Relaxed surfaces of Hf5Si3 (P63/mcm)

Miller indices refer to the conventional cell with roughly a = 7.8 Å, c = 5.5 Å. A slab's termination, or an adsorbate's site, needn't be the most stable one. Unless it was free, the lattice is the bulk crystal's, which may come from another functional.

A (0001) slab (20 Hf and 12 Si atoms), relaxed in r2SCAN with the first 16 atoms held:
32
Lattice="7.8629 0 0 -3.9315 6.8095 0 0 0 24.5884" pbc="T T F"
Hf 1.988 0 10.24
Si 4.793 0 10.24
Hf -0.994 1.722 10.24
Si 1.535 2.659 10.24
Si -2.396 4.151 10.24
Hf 2.937 5.087 10.24
Hf 3.931 2.27 11.609
Hf 0 4.54 11.609
Si 3.07 0 12.979
Hf 5.874 0 12.979
Hf 0.994 1.722 12.979
Si -1.535 2.659 12.979
Si 2.396 4.151 12.979
Hf -2.937 5.087 12.979
Hf 3.931 2.27 14.349
Hf 0 4.54 14.349
Si 3.021 0 7.488
Si -1.51 2.616 7.488
Si 2.421 4.193 7.488
Hf 5.873 0 7.666
Hf 0.995 1.723 7.666
Hf -2.936 5.086 7.666
Hf 3.931 2.27 8.673
Hf 0 4.54 8.673
Hf 1.963 0 15.557
Hf -0.982 1.7 15.557
Hf 2.95 5.109 15.557
Si 4.753 0 15.832
Si 1.555 2.693 15.832
Si -2.377 4.117 15.832
Hf 3.931 2.27 17.056
Hf 0 4.54 17.056

A (0001) slab (40 Hf and 24 Si atoms), relaxed in r2SCAN:
64
Lattice="7.8629 0 0 0 13.619 0 0 0 25.9582" pbc="T T F"
Hf 0.052 9.168 7.534
Hf 3.983 11.261 7.534
Si 0.84 6.867 8.74
Si 4.771 13.562 8.74
Si 5.493 9.465 8.773
Si 1.561 10.964 8.773
Si 1.513 2.641 8.89
Si 5.445 4.169 8.89
Hf 6.881 1.671 9.034
Hf 2.95 5.139 9.034
Hf 2.947 8.563 9.032
Hf 6.879 11.866 9.032
Hf 1.931 0 9.081
Hf 5.863 6.81 9.081
Hf 3.935 2.231 10.02
Hf 0.004 4.578 10.02
Hf 7.857 9.091 10.237
Hf 3.926 11.338 10.237
Si 3.073 0.004 11.628
Hf 5.871 0.011 11.627
Si 6.318 2.681 11.559
Si 2.387 4.129 11.559
Hf 1.94 6.798 11.627
Si 7.004 6.806 11.628
Si 2.39 9.464 11.637
Si 6.321 10.964 11.637
Hf 0.982 1.719 11.653
Hf 4.913 5.09 11.653
Hf 4.924 8.526 11.663
Hf 0.993 11.903 11.663
Hf 3.937 2.28 12.944
Hf 0.006 4.53 12.944
Hf 7.857 9.089 13.014
Hf 3.926 11.339 13.014
Hf 6.87 1.716 14.296
Si 1.542 2.655 14.322
Si 5.473 4.155 14.322
Hf 2.939 5.093 14.296
Si 0.859 6.813 14.33
Hf 5.923 6.821 14.331
Hf 2.95 8.529 14.305
Hf 6.881 11.9 14.305
Hf 1.992 13.608 14.331
Si 4.79 13.615 14.33
Si 5.476 9.49 14.399
Si 1.545 10.938 14.399
Hf 3.937 2.281 15.721
Hf 0.006 4.528 15.721
Hf 7.859 9.04 15.938
Hf 3.928 11.388 15.938
Hf 5.931 0 16.877
Hf 0.984 1.753 16.926
Hf 4.915 5.056 16.926
Hf 2 6.809 16.877
Hf 4.913 8.48 16.924
Hf 0.982 11.948 16.924
Si 2.418 9.45 17.069
Si 6.349 10.978 17.069
Si 3.092 0.057 17.219
Si 6.301 2.655 17.185
Si 2.37 4.154 17.185
Si 7.023 6.752 17.219
Hf 3.88 2.358 18.424
Hf 7.811 4.451 18.424

A (11-22) slab (50 Hf and 30 Si atoms), relaxed in r2SCAN:
80
Lattice="9.5836 0 0 0 13.619 0 0 0 25.2533" pbc="T T F"
Si 6.44 0 7.631
Hf 1.663 1.729 7.842
Hf 1.663 11.889 7.842
Si 5.802 4.154 7.908
Si 5.802 9.465 7.908
Hf 7.771 2.295 7.996
Hf 3.073 4.531 8.048
Hf 3.073 9.087 8.048
Hf 7.771 11.324 7.996
Si 0.38 4.105 8.297
Si 0.38 9.514 8.297
Hf 5.552 6.809 8.357
Hf 0.651 6.809 8.458
Si 9.337 0 8.665
Hf 4.722 1.727 8.735
Hf 4.722 11.892 8.735
Si 3.144 6.809 9.644
Hf 7.888 5.091 9.783
Hf 7.888 8.528 9.783
Si 2.664 2.678 10.174
Si 2.664 10.941 10.174
Hf 9.468 2.241 10.322
Hf 9.468 11.378 10.322
Hf 2.318 0 10.394
Hf 7.082 0 10.384
Hf 4.655 4.584 10.404
Hf 4.655 9.035 10.404
Si 6.721 2.67 10.575
Si 6.721 10.949 10.575
Hf 1.506 5.08 10.949
Hf 1.506 8.539 10.949
Si 6.23 6.809 11.068
Si 9.552 0 11.954
Hf 4.676 1.725 12.091
Hf 4.676 11.894 12.091
Si 9.005 4.137 12.342
Si 9.005 9.482 12.342
Hf 1.473 2.264 12.627
Hf 6.265 4.527 12.627
Hf 3.84 6.809 12.633
Hf 8.689 6.809 12.62
Hf 6.265 9.092 12.627
Hf 1.473 11.355 12.627
Si 3.525 4.137 12.911
Si 3.525 9.482 12.911
Hf 7.854 1.725 13.162
Hf 7.854 11.894 13.162
Si 2.978 0 13.299
Si 6.3 6.809 14.185
Hf 1.441 5.08 14.304
Hf 1.441 8.539 14.304
Si 5.809 2.67 14.679
Si 5.809 10.949 14.679
Hf 7.875 4.584 14.849
Hf 7.875 9.035 14.849
Hf 0.628 0 14.859
Hf 5.448 0 14.869
Hf 3.062 2.241 14.931
Hf 3.062 11.378 14.931
Si 0.282 2.678 15.08
Si 0.282 10.941 15.08
Hf 4.642 5.091 15.47
Hf 4.642 8.528 15.47
Si 9.386 6.809 15.609
Hf 7.808 1.727 16.518
Hf 7.808 11.892 16.518
Si 3.192 0 16.589
Hf 2.295 6.809 16.796
Hf 6.978 6.809 16.896
Si 2.566 4.105 16.956
Si 2.566 9.514 16.956
Hf 9.457 4.531 17.205
Hf 9.457 9.087 17.205
Hf 4.759 2.295 17.258
Si 6.728 4.154 17.345
Si 6.728 9.465 17.345
Hf 4.759 11.324 17.258
Hf 1.284 1.729 17.411
Hf 1.284 11.889 17.411
Si 6.09 0 17.622

A (10-12) slab (50 Hf and 30 Si atoms), relaxed in r2SCAN:
80
Lattice="7.8629 0 0 0 14.6798 0 0 0 27.1509" pbc="T T F"
Si 6.362 3.954 7.707
Si 5.433 11.294 7.707
Hf 0.115 6.057 8.004
Hf 3.816 13.397 8.004
Hf 0.858 2.969 8.228
Hf 3.074 10.309 8.228
Si 3.08 1.426 8.399
Si 0.852 8.766 8.399
Hf 5.868 1.554 8.679
Hf 3.856 4.049 8.737
Hf 5.926 8.894 8.679
Hf 0.076 11.389 8.737
Si 5.488 6.276 9.306
Hf 2.943 7.256 9.276
Si 6.306 13.615 9.306
Hf 0.988 14.596 9.276
Si 1.539 4.985 10.029
Si 2.392 12.325 10.029
Hf 6.895 4.134 10.502
Hf 4.9 11.474 10.502
Hf 7.818 7.231 10.576
Hf 3.976 14.571 10.576
Si 4.779 2.554 11.025
Si 7.015 9.894 11.025
Hf 2.003 2.551 11.087
Hf 1.928 9.891 11.087
Hf 3.958 5.167 11.404
Hf 7.836 12.507 11.404
Hf 6.876 0.974 11.676
Hf 4.918 8.314 11.676
Si 1.542 0.074 12.025
Si 2.389 7.414 12.025
Si 6.32 6.056 12.598
Si 5.474 13.395 12.598
Hf 0.995 5.175 12.952
Hf 2.937 12.514 12.952
Hf 3.928 0.955 13.149
Hf 0.003 8.295 13.149
Si 3.082 3.579 13.575
Hf 5.867 3.579 13.575
Si 0.849 10.919 13.575
Hf 5.928 10.919 13.575
Hf 3.928 6.203 14.002
Hf 0.003 13.543 14.002
Hf 0.995 1.983 14.199
Hf 2.937 9.323 14.199
Si 6.32 1.102 14.553
Si 5.474 8.442 14.553
Si 1.542 7.084 15.125
Si 2.389 14.424 15.125
Hf 6.876 6.183 15.475
Hf 4.918 13.523 15.475
Hf 3.958 1.991 15.747
Hf 7.836 9.33 15.747
Hf 2.003 4.606 16.064
Si 4.779 4.603 16.126
Hf 1.928 11.946 16.064
Si 7.015 11.943 16.126
Hf 6.895 3.024 16.649
Hf 3.976 7.266 16.575
Hf 4.9 10.364 16.649
Hf 7.818 14.606 16.575
Si 1.539 2.172 17.122
Si 2.392 9.512 17.122
Si 5.488 0.882 17.845
Si 6.306 8.222 17.845
Hf 0.988 7.241 17.875
Hf 2.943 14.581 17.875
Hf 3.856 3.109 18.414
Hf 0.076 10.449 18.414
Hf 5.868 5.604 18.472
Hf 5.926 12.944 18.472
Si 3.08 5.732 18.752
Si 0.852 13.072 18.752
Hf 0.858 4.189 18.923
Hf 3.074 11.529 18.923
Hf 0.115 1.101 19.147
Hf 3.816 8.441 19.147
Si 6.362 3.204 19.444
Si 5.433 10.544 19.444

A (10-10) slab (20 Hf and 12 Si atoms), relaxed in r2SCAN with the first 12 atoms held:
32
Lattice="5.4791 0 0 0 7.8629 0 0 0 26.8969" pbc="T T F"
Hf 4.109 2.937 10.865
Hf 1.37 4.926 10.865
Si 4.109 0.862 12.587
Hf 1.37 1.943 12.587
Hf 4.109 5.92 12.587
Si 1.37 7.001 12.587
Hf 4.109 2.937 14.309
Hf 1.37 4.926 14.309
Hf 0 0 14.857
Hf 2.74 0 14.857
Si 1.37 2.396 15.246
Si 4.109 5.466 15.246
Hf 1.37 1.105 7.676
Hf 4.109 6.758 7.676
Hf 0 3.931 8.112
Hf 2.74 3.931 8.112
Si 4.109 1.522 8.21
Si 1.37 6.341 8.21
Si 1.37 2.418 9.993
Si 4.109 5.445 9.993
Hf 0 0 10.277
Hf 2.74 0 10.277
Si 4.109 1.527 16.735
Si 1.37 6.336 16.735
Hf 0 3.931 17.124
Hf 2.74 3.931 17.124
Hf 1.37 0.99 17.727
Hf 4.109 6.873 17.727
Hf 4.109 2.046 19.303
Hf 1.37 5.817 19.303
Si 1.37 3.084 19.393
Si 4.109 4.779 19.393

A (10-11) slab (30 Hf and 18 Si atoms), relaxed in r2SCAN:
48
Lattice="7.8629 0 0 3.9315 8.7401 0 0 0 27.7817" pbc="T T F"
Hf 0.939 1.367 7.763
Si 6.335 0.427 8.122
Hf 3.895 6.835 8.154
Si 4.673 4.302 8.562
Hf 3.935 1.614 8.732
Hf 1.939 4.289 8.712
Si 6.282 8.137 8.992
Hf 6.86 2.966 9.617
Hf 8.851 7.333 9.664
Si 1.548 2.186 10.273
Hf 3.919 8.6 10.361
Hf 5.906 6.004 10.629
Si 3.089 5.977 10.656
Hf 3.926 3.343 11.047
Si 5.461 1.042 11.087
Hf 2.949 0.309 11.748
Hf 8.856 4.68 11.769
Si 6.328 3.952 12.36
Hf 7.846 1.612 12.477
Si 4.801 7.724 12.831
Hf 9.841 7.734 12.811
Hf 3.929 5.104 13.166
Si 2.389 2.762 13.288
Hf 4.916 2.031 13.857
Hf 6.879 6.403 13.925
Si 9.405 5.672 14.494
Hf 7.865 3.329 14.615
Hf 1.953 0.7 14.971
Si 6.994 0.71 14.951
Hf 3.949 6.822 15.305
Si 5.467 4.482 15.421
Hf 2.938 3.754 16.012
Hf 8.845 8.125 16.034
Hf 7.869 5.091 16.735
Si 6.333 7.392 16.695
Si 8.706 2.457 17.125
Hf 5.888 2.43 17.153
Hf 3.943 8.574 17.421
Si 10.246 6.248 17.509
Hf 2.943 1.101 18.118
Hf 4.934 5.468 18.165
Si 5.513 0.297 18.79
Hf 7.86 6.82 19.05
Hf 1.993 4.145 19.07
Si 7.121 4.131 19.219
Hf 7.9 1.599 19.628
Si 5.459 8.007 19.659
Hf 10.855 7.067 20.018
